Relaxed structures from a DFT study of CHCC adsorbed on Si-terminated TaSi2(10-12)

They can include metastable forms and reference structures, such as a clean host or a free molecule. Learned potentials proposed many of the starting structures, and made any amorphous part.

A slab (C3HSi60Ta27), relaxed in rev-vdW-DF2 with the first 45 atoms held:
91
Lattice="14.3049 0 0 -4.6427 10.6756 0 0 0 22.5" pbc="T T F"
Si 10.787 1.638 6
Si 6.519 2.264 6.038
Si -0.298 5.197 6
Si 9.74 5.822 6.038
Si 2.923 8.755 6
Si -1.344 9.381 6.038
Si 13.721 0.529 6.488
Si 2.636 4.087 6.488
Si 5.857 7.646 6.488
Ta 8.317 0.564 6.88
Si 4.068 1.101 6.86
Ta 11.538 4.123 6.88
Si 7.289 4.66 6.86
Ta 0.454 7.681 6.88
Si 10.509 8.218 6.86
Ta 0.257 3.004 7.31
Ta 3.478 6.563 7.31
Ta 6.698 10.121 7.31
Ta 1.67 0.107 7.74
Ta 4.891 3.665 7.74
Ta 8.112 7.224 7.74
Si 9.069 3.049 7.759
Si -2.015 6.607 7.759
Si 1.205 10.166 7.759
Si 12.182 1.921 8.132
Si 1.098 5.48 8.132
Si 4.319 9.038 8.132
Si 6.761 2.045 8.581
Si 2.493 2.671 8.62
Si 9.981 5.604 8.581
Si 5.714 6.229 8.62
Si -1.103 9.162 8.581
Si 8.935 9.788 8.62
Si 9.695 0.936 9.069
Si -1.389 4.494 9.069
Si 1.831 8.053 9.069
Si 0.042 1.508 9.442
Si 3.263 5.067 9.442
Si 6.483 8.625 9.442
Ta 4.291 0.971 9.461
Ta 7.512 4.53 9.461
Ta 10.733 8.088 9.461
Ta 10.536 3.411 9.891
Ta -0.548 6.97 9.891
Ta 2.672 10.528 9.891
Ta 11.957 0.504 10.303
Si 5.031 3.436 10.3
Ta 0.861 4.07 10.288
Si 8.276 7.013 10.345
Ta 4.086 7.627 10.334
Si -2.795 10.57 10.313
Si 8.187 2.319 10.686
Si 11.415 5.866 10.678
Si 0.317 9.438 10.698
Si 2.697 2.45 11.25
Si 12.752 3.087 11.164
Si 5.946 5.996 11.162
Si 1.693 6.633 11.163
Si 9.22 9.603 11.209
Si 4.924 10.184 11.177
Si 5.636 1.346 11.719
Si 8.856 4.903 11.709
Si -2.226 8.485 11.745
Ta 0.261 1.448 12.002
Ta 3.478 4.944 12.016
Ta 6.821 8.538 12.111
Si 10.372 1.939 12.223
Si -0.677 5.478 12.186
Si 2.526 9.065 12.186
Ta 3.33 0.225 12.407
Ta 6.525 3.744 12.354
Ta 9.781 7.339 12.434
Ta 7.916 0.909 12.816
Ta 11.117 4.49 12.843
Si 12.18 0.351 12.918
Si 1.112 3.876 12.925
Ta 0.05 8.037 12.85
Si 4.405 7.357 13.023
Si 4.12 2.648 13.252
Si -3.666 9.995 13.264
Si 12.851 2.756 13.583
Si 8.841 3.326 13.625
Si 6.44 6.016 13.56
Si 1.795 6.304 13.57
Si -2.167 6.814 13.612
Si 4.873 9.757 13.608
Si 1.01 10.434 13.623
C 7.824 7.183 13.716
C 8.421 8.363 13.928
C 9.687 8.817 14.334
H 10.1 8.382 15.253

A slab (C3HSi60Ta27), relaxed in rev-vdW-DF2 with the first 45 atoms held:
91
Lattice="14.3049 0 0 -4.6427 10.6756 0 0 0 22.5" pbc="T T F"
Si 10.787 1.638 6
Si 6.519 2.264 6.038
Si -0.298 5.197 6
Si 9.74 5.822 6.038
Si 2.923 8.755 6
Si -1.344 9.381 6.038
Si 13.721 0.529 6.488
Si 2.636 4.087 6.488
Si 5.857 7.646 6.488
Ta 8.317 0.564 6.88
Si 4.068 1.101 6.86
Ta 11.538 4.123 6.88
Si 7.289 4.66 6.86
Ta 0.454 7.681 6.88
Si 10.509 8.218 6.86
Ta 0.257 3.004 7.31
Ta 3.478 6.563 7.31
Ta 6.698 10.121 7.31
Ta 1.67 0.107 7.74
Ta 4.891 3.665 7.74
Ta 8.112 7.224 7.74
Si 9.069 3.049 7.759
Si -2.015 6.607 7.759
Si 1.205 10.166 7.759
Si 12.182 1.921 8.132
Si 1.098 5.48 8.132
Si 4.319 9.038 8.132
Si 6.761 2.045 8.581
Si 2.493 2.671 8.62
Si 9.981 5.604 8.581
Si 5.714 6.229 8.62
Si -1.103 9.162 8.581
Si 8.935 9.788 8.62
Si 9.695 0.936 9.069
Si -1.389 4.494 9.069
Si 1.831 8.053 9.069
Si 0.042 1.508 9.442
Si 3.263 5.067 9.442
Si 6.483 8.625 9.442
Ta 4.291 0.971 9.461
Ta 7.512 4.53 9.461
Ta 10.733 8.088 9.461
Ta 10.536 3.411 9.891
Ta -0.548 6.97 9.891
Ta 2.672 10.528 9.891
Ta 11.946 0.511 10.296
Si 5.06 3.459 10.342
Ta 0.864 4.065 10.344
Si 8.278 6.997 10.309
Ta 4.085 7.625 10.332
Si -2.83 10.553 10.303
Si 8.188 2.312 10.692
Si 11.396 5.882 10.696
Si 0.322 9.439 10.687
Si 2.724 2.424 11.159
Si 12.779 3.085 11.171
Si 5.966 6.051 11.156
Si 1.697 6.657 11.209
Si 9.154 9.574 11.237
Si 4.898 10.204 11.179
Si 5.653 1.35 11.707
Si 8.886 4.905 11.702
Si -2.23 8.458 11.718
Ta 0.255 1.39 12.025
Ta 3.492 4.932 12.041
Ta 6.747 8.557 12.008
Si -0.734 5.5 12.137
Si 10.391 1.952 12.187
Si 2.513 9.032 12.259
Ta 3.319 0.18 12.361
Ta 9.771 7.349 12.39
Ta 6.503 3.88 12.465
Ta 11.124 4.476 12.848
Ta 0.04 8.021 12.818
Si 12.186 0.341 12.928
Ta 7.9 0.948 12.863
Si 4.493 7.701 13.005
Si 1.201 3.698 13.068
Si 7.428 6.283 13.156
Si -3.735 9.771 13.238
Si 3.315 2.457 13.554
Si 12.847 2.74 13.579
Si 8.869 3.325 13.636
Si 1.382 5.994 13.591
Si -2.222 6.86 13.623
Si 5.178 10.08 13.61
Si 0.998 10.436 13.636
C 4.729 3.628 13.717
C 5 4.961 13.787
C 4.207 6.132 13.981
H 3.569 6.16 14.876

A slab (C3HSi60Ta27), relaxed in rev-vdW-DF2 with the first 45 atoms held:
91
Lattice="14.3049 0 0 -4.6427 10.6756 0 0 0 22.5" pbc="T T F"
Si 10.787 1.638 6
Si 6.519 2.264 6.038
Si -0.298 5.197 6
Si 9.74 5.822 6.038
Si 2.923 8.755 6
Si -1.344 9.381 6.038
Si 13.721 0.529 6.488
Si 2.636 4.087 6.488
Si 5.857 7.646 6.488
Ta 8.317 0.564 6.88
Si 4.068 1.101 6.86
Ta 11.538 4.123 6.88
Si 7.289 4.66 6.86
Ta 0.454 7.681 6.88
Si 10.509 8.218 6.86
Ta 0.257 3.004 7.31
Ta 3.478 6.563 7.31
Ta 6.698 10.121 7.31
Ta 1.67 0.107 7.74
Ta 4.891 3.665 7.74
Ta 8.112 7.224 7.74
Si 9.069 3.049 7.759
Si -2.015 6.607 7.759
Si 1.205 10.166 7.759
Si 12.182 1.921 8.132
Si 1.098 5.48 8.132
Si 4.319 9.038 8.132
Si 6.761 2.045 8.581
Si 2.493 2.671 8.62
Si 9.981 5.604 8.581
Si 5.714 6.229 8.62
Si -1.103 9.162 8.581
Si 8.935 9.788 8.62
Si 9.695 0.936 9.069
Si -1.389 4.494 9.069
Si 1.831 8.053 9.069
Si 0.042 1.508 9.442
Si 3.263 5.067 9.442
Si 6.483 8.625 9.442
Ta 4.291 0.971 9.461
Ta 7.512 4.53 9.461
Ta 10.733 8.088 9.461
Ta 10.536 3.411 9.891
Ta -0.548 6.97 9.891
Ta 2.672 10.528 9.891
Ta 11.953 0.519 10.298
Si 5.054 3.458 10.327
Ta 0.861 4.07 10.298
Si 8.285 7.007 10.318
Ta 4.088 7.627 10.314
Si -2.817 10.561 10.304
Si 8.177 2.327 10.704
Si 11.393 5.877 10.698
Si 0.297 9.438 10.691
Si 12.782 3.082 11.157
Si 5.974 6.034 11.182
Si 1.689 6.641 11.22
Si 9.156 9.573 11.248
Si 4.899 10.211 11.162
Si 2.701 2.475 11.264
Si 5.629 1.381 11.713
Si -2.217 8.466 11.723
Si 8.815 4.91 11.777
Ta 0.283 1.41 12.038
Ta 3.533 4.981 12.006
Ta 6.722 8.569 12.004
Si 10.404 1.96 12.184
Si -0.711 5.476 12.168
Si 2.447 9.079 12.171
Ta 3.315 0.217 12.369
Ta 9.774 7.336 12.415
Ta 6.47 3.808 12.492
Ta 7.894 0.939 12.848
Ta 11.109 4.481 12.845
Ta 0.062 8.021 12.842
Si 12.223 0.37 12.923
Si 1.129 3.951 12.964
Si 4.392 7.867 12.964
Si 7.34 6.365 13.217
Si -3.725 9.779 13.244
Si 4.081 2.582 13.297
Si 12.906 2.821 13.579
Si 8.881 3.271 13.632
Si -2.201 6.863 13.628
Si 5.261 10.216 13.606
Si 0.994 10.441 13.647
Si 1.818 6.241 13.754
C 4.853 5.536 13.923
C 3.734 6.31 13.926
C 6.166 5.26 14.293
H 6.423 5.178 15.358
